Relaxed structures: P42/mnm NiF2(110) on Fm-3m KH(100)

4 cells of NiF2(110) on 5 of KH(100), with [1-1-2] along [01-3]; the film is strained by +2.8% and −3.7% in the plane and −0.5% along its normal. The learned potential PET-MAD placed the film on the substrate, for up to three pairs of terminations. DFT then relaxed up to 6 Å on each side of the interface, with the rest of the substrate held and the rest of the film rigid, and the same atoms of each slab alone.

The interface (96 F, 35 H, 35 K and 48 Ni atoms), relaxed in r2SCAN+rVV10:
214
Lattice="3.9764 7.9528 0 -7.9528 3.9764 0 0 0 51.2" pbc="T T F"
K 0 0 6.7
H -1.993 1.987 6.746
K -3.977 3.976 6.7
K 0 3.976 6.7
H -5.97 5.963 6.746
H -1.993 5.963 6.746
H 1.983 5.963 6.746
K -3.977 7.953 6.7
K 0 7.953 6.7
H -1.994 9.94 6.746
H -0.002 0.004 9.51
K -1.979 1.996 9.514
H -3.978 3.98 9.51
H -0.002 3.98 9.51
K -5.955 5.973 9.514
K -1.979 5.973 9.514
K 1.997 5.973 9.514
H -3.978 7.957 9.51
H -0.002 7.957 9.51
K -1.979 9.949 9.514
K 0 0 12.32
H -1.988 1.988 12.32
K -3.976 3.976 12.32
K 0 3.976 12.32
H -5.965 5.965 12.32
H -1.988 5.965 12.32
H 1.988 5.965 12.32
K -3.976 7.953 12.32
K 0 7.953 12.32
H -1.988 9.941 12.32
H 0 0 15.132
K -1.988 1.988 15.132
H -3.976 3.976 15.132
H 0 3.976 15.132
K -5.965 5.965 15.132
K -1.988 5.965 15.132
K 1.988 5.965 15.132
H -3.976 7.953 15.132
H 0 7.953 15.132
K -1.988 9.941 15.132
K 0 0 17.944
H -1.988 1.988 17.944
K -3.976 3.976 17.944
K 0 3.976 17.944
H -5.965 5.965 17.944
H -1.988 5.965 17.944
H 1.988 5.965 17.944
K -3.976 7.953 17.944
K 0 7.953 17.944
H -1.988 9.941 17.944
H -3.976 4.046 20.692
K -5.916 5.935 20.687
K -1.988 5.983 20.697
K 1.945 6.026 20.686
H 0.003 7.914 20.696
H 0.001 0.017 20.826
K -2.051 2.004 20.786
K -1.924 9.956 20.79
H 0.129 3.92 20.908
H -4.106 8.047 20.886
H -2.015 6.021 23.189
H -2.143 1.755 23.384
H -1.831 10.258 23.39
K 0.013 0.061 23.746
K -3.608 4.059 23.846
K -0.065 3.75 23.923
K -0.368 7.935 23.854
K -3.923 8.267 23.907
H 1.54 5.666 25.046
H -5.554 6.375 25.044
F -1.612 4.469 25.726
F -2.391 7.585 25.727
F -0.448 1.573 25.756
F -3.565 10.481 25.757
Ni 1.512 5.556 26.682
Ni -5.519 6.488 26.681
F -2.862 2.429 26.93
F 0.802 3.69 26.865
F -3.823 5.34 26.856
Ni -2 6.028 26.931
F -0.174 6.713 26.863
F -4.806 8.353 26.854
F -1.15 9.629 26.944
Ni -0.021 0.062 27.014
Ni -1.004 3.044 26.997
F -6.117 4.553 26.972
F 2.097 7.497 26.96
Ni -3.006 9.01 26.995
Ni -4.493 3.531 27.116
Ni 0.481 8.527 27.115
F -1.547 4.542 28.249
F -0.508 1.568 28.28
F -2.479 7.506 28.25
F -3.501 10.49 28.279
F 1.475 5.545 28.866
F -5.489 6.514 28.866
F -4.464 3.538 29.017
F 0.457 8.52 29.017
Ni 1.969 4.041 30.141
Ni -0.511 1.562 30.239
F -2.174 2.662 30.239
F 0.146 3.442 30.213
F -6.811 4.429 30.226
Ni -1.512 4.541 30.224
Ni -5.002 5.077 30.219
F -3.167 5.649 30.229
F -0.851 6.412 30.229
Ni 0.986 6.979 30.22
Ni -2.506 7.519 30.225
F 2.791 7.636 30.235
F -4.162 8.621 30.216
F -1.848 9.399 30.24
Ni -3.508 10.502 30.238
Ni -3.998 2.051 30.298
F -4.493 3.543 31.506
F 1.472 5.531 31.506
F -5.487 6.525 31.506
F 0.478 8.513 31.506
F -0.515 1.556 32.201
F -1.509 4.538 32.201
F -2.503 7.521 32.201
F -3.497 10.503 32.201
Ni -0.015 0.066 33.479
F -2.825 2.445 33.476
Ni -1.009 3.048 33.479
Ni -4.489 3.545 33.479
F 0.807 3.651 33.481
F -6.152 4.645 33.481
F -3.82 5.427 33.476
Ni 1.475 5.534 33.479
Ni -2.003 6.03 33.479
Ni -5.483 6.528 33.479
F -0.187 6.634 33.481
F 2.145 7.416 33.476
F -4.814 8.41 33.476
Ni 0.481 8.516 33.479
Ni -2.998 9.012 33.479
F -1.181 9.616 33.481
F -0.516 1.554 34.757
F -1.511 4.537 34.757
F -2.505 7.519 34.757
F -3.499 10.501 34.757
F -4.491 3.544 35.451
F 1.473 5.532 35.451
F -5.485 6.526 35.451
F 0.479 8.515 35.451
Ni -0.513 1.557 36.729
Ni -3.992 2.054 36.729
F -2.175 2.657 36.731
F 0.157 3.439 36.726
Ni 1.973 4.042 36.729
F -6.802 4.433 36.726
Ni -1.507 4.539 36.729
Ni -4.986 5.036 36.729
F -3.17 5.639 36.731
F -0.837 6.422 36.726
Ni 0.979 7.024 36.729
Ni -2.501 7.522 36.729
F 2.795 7.628 36.731
F -4.164 8.622 36.731
F -1.831 9.404 36.726
Ni -3.495 10.504 36.729
F -4.493 3.543 38.007
F 1.472 5.531 38.007
F -5.487 6.525 38.007
F 0.478 8.513 38.007
F -0.515 1.556 38.702
F -1.509 4.538 38.702
F -2.503 7.521 38.702
F -3.497 10.503 38.702
Ni -0.014 0.066 39.926
Ni -1.008 3.049 39.926
Ni -2.002 6.031 39.926
Ni -2.996 9.013 39.926
F -2.82 2.444 39.994
Ni -4.493 3.543 40.013
F 0.803 3.652 39.957
F -6.156 4.646 39.957
F -3.814 5.426 39.994
Ni 1.471 5.531 40.013
Ni -5.487 6.525 40.013
F -0.191 6.634 39.957
F 2.151 7.414 39.994
F -4.808 8.408 39.994
Ni 0.477 8.514 40.013
F -1.185 9.616 39.957
F -0.486 1.565 41.206
F -1.48 4.547 41.206
F -2.474 7.529 41.206
F -3.468 10.512 41.206
F -4.536 3.53 41.975
F 1.428 5.519 41.975
F -5.531 6.513 41.975
F 0.434 8.501 41.975
Ni -0.516 1.556 43.105
Ni -1.51 4.538 43.105
Ni -2.504 7.521 43.105
Ni -3.498 10.503 43.105
F -2.14 2.671 43.247
F -3.134 5.653 43.247
F 2.83 7.641 43.247
F -4.128 8.635 43.247
Ni -3.993 2.056 43.385
F 0.108 3.421 43.385
Ni 1.971 4.044 43.385
F -6.851 4.415 43.385
Ni -4.988 5.038 43.385
F -0.886 6.403 43.385
Ni 0.977 7.026 43.385
F -1.881 9.385 43.385
F -4.423 3.569 44.499
F 1.542 5.557 44.499
F -5.417 6.552 44.499
F 0.548 8.54 44.499

The strained slab of P42/mnm NiF2(110) alone (96 F and 48 Ni atoms), relaxed in r2SCAN+rVV10:
144
Lattice="3.9764 7.9528 0 -7.9528 3.9764 0 0 0 32" pbc="T T F"
F -0.433 1.579 6.619
F -1.427 4.563 6.617
F -2.417 7.549 6.618
F -3.413 10.522 6.616
F -2.883 2.423 7.689
F -3.876 5.403 7.69
F 2.086 7.392 7.684
F -4.869 8.389 7.691
Ni -0.02 0.058 7.769
Ni -1.013 3.044 7.774
Ni -2.007 6.027 7.77
Ni -2.999 9.008 7.775
Ni -4.494 3.542 7.932
F 0.844 3.664 7.902
F -6.117 4.659 7.9
Ni 1.471 5.531 7.934
Ni -5.486 6.526 7.933
F -0.151 6.648 7.904
Ni 0.478 8.514 7.933
F -1.144 9.629 7.907
F -0.574 1.528 9.133
F -1.575 4.519 9.135
F -2.565 7.495 9.136
F -3.564 10.477 9.135
F -4.441 3.559 9.864
F 1.527 5.547 9.867
F -5.435 6.541 9.866
F 0.533 8.531 9.866
Ni -0.512 1.555 11.1
F 0.162 3.436 11.096
F -6.796 4.431 11.089
Ni -1.506 4.537 11.101
F -0.832 6.42 11.093
Ni -2.502 7.52 11.102
F -1.825 9.402 11.101
Ni -3.495 10.502 11.101
Ni -3.982 2.055 11.153
F -2.168 2.66 11.159
Ni 1.98 4.042 11.153
Ni -4.977 5.037 11.152
F -3.162 5.642 11.156
Ni 0.988 7.025 11.152
F 2.802 7.632 11.155
F -4.159 8.624 11.159
F -4.493 3.541 12.402
F 1.472 5.529 12.402
F -5.487 6.523 12.402
F 0.478 8.512 12.402
F -0.515 1.554 13.097
F -1.509 4.537 13.097
F -2.503 7.519 13.097
F -3.497 10.501 13.097
Ni -0.015 0.064 14.374
F -2.826 2.443 14.372
Ni -1.009 3.046 14.374
Ni -4.489 3.544 14.374
F 0.807 3.65 14.377
F -6.152 4.644 14.377
F -3.82 5.426 14.372
Ni 1.475 5.532 14.374
Ni -2.004 6.029 14.374
Ni -5.484 6.526 14.374
F -0.187 6.632 14.377
F 2.145 7.414 14.372
F -4.814 8.408 14.372
Ni 0.481 8.514 14.374
Ni -2.998 9.011 14.374
F -1.181 9.614 14.377
F -0.517 1.553 15.652
F -1.511 4.535 15.652
F -2.505 7.518 15.652
F -3.499 10.5 15.652
F -4.491 3.543 16.347
F 1.473 5.531 16.347
F -5.485 6.525 16.347
F 0.479 8.513 16.347
Ni -0.513 1.556 17.625
Ni -3.992 2.052 17.624
F -2.176 2.656 17.627
F 0.157 3.438 17.622
Ni 1.973 4.04 17.624
F -6.802 4.432 17.622
Ni -1.507 4.538 17.625
Ni -4.986 5.034 17.624
F -3.17 5.638 17.627
F -0.837 6.42 17.622
Ni 0.979 7.023 17.624
Ni -2.501 7.52 17.625
F 2.795 7.626 17.627
F -4.164 8.62 17.627
F -1.831 9.402 17.622
Ni -3.495 10.502 17.625
F -4.493 3.541 18.902
F 1.472 5.529 18.902
F -5.487 6.523 18.902
F 0.478 8.512 18.902
F -0.515 1.554 19.597
F -1.509 4.537 19.597
F -2.503 7.519 19.597
F -3.497 10.501 19.597
Ni -0.014 0.065 20.821
Ni -1.008 3.047 20.821
Ni -2.002 6.029 20.821
Ni -2.996 9.011 20.821
F -2.82 2.442 20.89
Ni -4.493 3.542 20.909
F 0.803 3.65 20.852
F -6.156 4.644 20.852
F -3.814 5.424 20.89
Ni 1.471 5.53 20.909
Ni -5.488 6.524 20.909
F -0.191 6.632 20.852
F 2.151 7.413 20.89
F -4.808 8.407 20.89
Ni 0.477 8.512 20.909
F -1.185 9.615 20.852
F -0.486 1.563 22.101
F -1.48 4.545 22.101
F -2.474 7.528 22.101
F -3.469 10.51 22.101
F -4.537 3.529 22.871
F 1.428 5.517 22.871
F -5.531 6.511 22.871
F 0.434 8.499 22.871
Ni -0.516 1.555 24.001
Ni -1.51 4.537 24.001
Ni -2.504 7.519 24.001
Ni -3.498 10.501 24.001
F -2.14 2.669 24.142
F -3.134 5.651 24.142
F 2.83 7.64 24.142
F -4.128 8.634 24.142
Ni -3.994 2.054 24.281
F 0.108 3.419 24.28
Ni 1.971 4.042 24.281
F -6.851 4.413 24.28
Ni -4.988 5.036 24.281
F -0.887 6.401 24.28
Ni 0.977 7.025 24.281
F -1.881 9.384 24.28
F -4.423 3.568 25.394
F 1.542 5.556 25.394
F -5.417 6.55 25.394
F 0.548 8.538 25.394
